Relaxed point defects in Sr2AuGe2 (C2/m)

Each is one defect in a periodic cell, named by the atoms that it adds and removes. Nearby atoms may have rearranged, and its site needn't be the most stable one. Unless it was free, the lattice is the bulk crystal's, which may come from another functional.

One interstitial O atom (Au14Ge28OSr28), relaxed in r2SCAN with the lattice free:
71
Lattice="11.5579 -0.0021 0.0329 -16.8277 0.0102 10.0571 -50.9891 -15.9176 20.0536" pbc="T T T"
Ge -0.938 -0.018 0.737
Sr 7.423 -0.015 1.575
Au 4.107 -0.01 1.876
Ge -3.311 -2.289 3.935
Ge 2.413 -0.023 3.945
Sr -0.972 0.001 4.003
Sr -6.755 -2.267 4.099
Ge -7.728 -4.662 6.094
Sr -4.278 -4.544 6.054
Sr -10.101 -2.293 6.05
Ge -1.888 -2.282 6.114
Sr -4.317 -0.057 6.094
O -6.461 -1.136 6.202
Au -9.34 -4.548 8.217
Au -15.056 -2.285 8.236
Au -9.361 -0.02 8.252
Sr -6.844 -2.239 8.377
Sr -12.673 -4.561 8.524
Sr -12.673 0.005 8.526
Ge -21.668 -6.827 9.252
Ge -15.89 -4.553 9.258
Ge -10.09 -2.294 9.3
Ge -23.534 -6.826 10.82
Ge -17.771 -4.532 10.797
Ge -11.955 -2.281 10.881
Sr -20.972 -9.099 11.582
Sr -26.747 -6.834 11.553
Sr -20.965 -4.55 11.595
Sr -15.175 -2.286 11.607
Au -24.311 -9.106 11.88
Au -18.532 -6.815 11.874
Au -24.312 -4.547 11.897
Au -18.514 -2.272 11.878
Sr -29.368 -9.08 14.024
Ge -25.972 -9.099 13.991
Sr -23.589 -6.839 14.047
Ge -20.189 -6.817 14.003
Ge -25.969 -4.575 13.993
Sr -17.803 -4.565 14.051
Sr -38.456 -11.387 16.065
Ge -30.302 -11.348 16.131
Ge -36.088 -9.096 16.126
Sr -32.68 -9.087 16.081
Ge -30.304 -6.822 16.144
Sr -26.919 -6.849 16.11
Au -37.72 -13.65 18.241
Au -31.956 -11.379 18.246
Au -37.734 -9.104 18.241
Au -31.952 -6.815 18.253
Sr -35.291 -11.374 18.548
Sr -35.293 -6.823 18.54
Sr -41.058 -13.585 18.572
Sr -29.519 -9.097 18.574
Ge -44.263 -13.657 19.305
Ge -38.497 -11.37 19.301
Ge -32.729 -9.095 19.303
Ge -46.152 -13.638 20.848
Ge -40.353 -11.362 20.89
Ge -34.587 -9.09 20.883
Sr -49.349 -13.634 21.618
Sr -43.571 -11.361 21.614
Au -41.136 -13.649 21.931
Au -46.924 -11.352 21.912
Ge -54.347 -13.667 24.019
Sr -46.178 -13.594 24.049
Ge -48.57 -11.346 24.032
Sr -51.987 -11.366 24.08
Sr -49.506 -13.639 26.139
Ge -58.768 -15.72 26.21
Ge -52.901 -13.65 26.183
Ge -55.268 -15.904 29.401
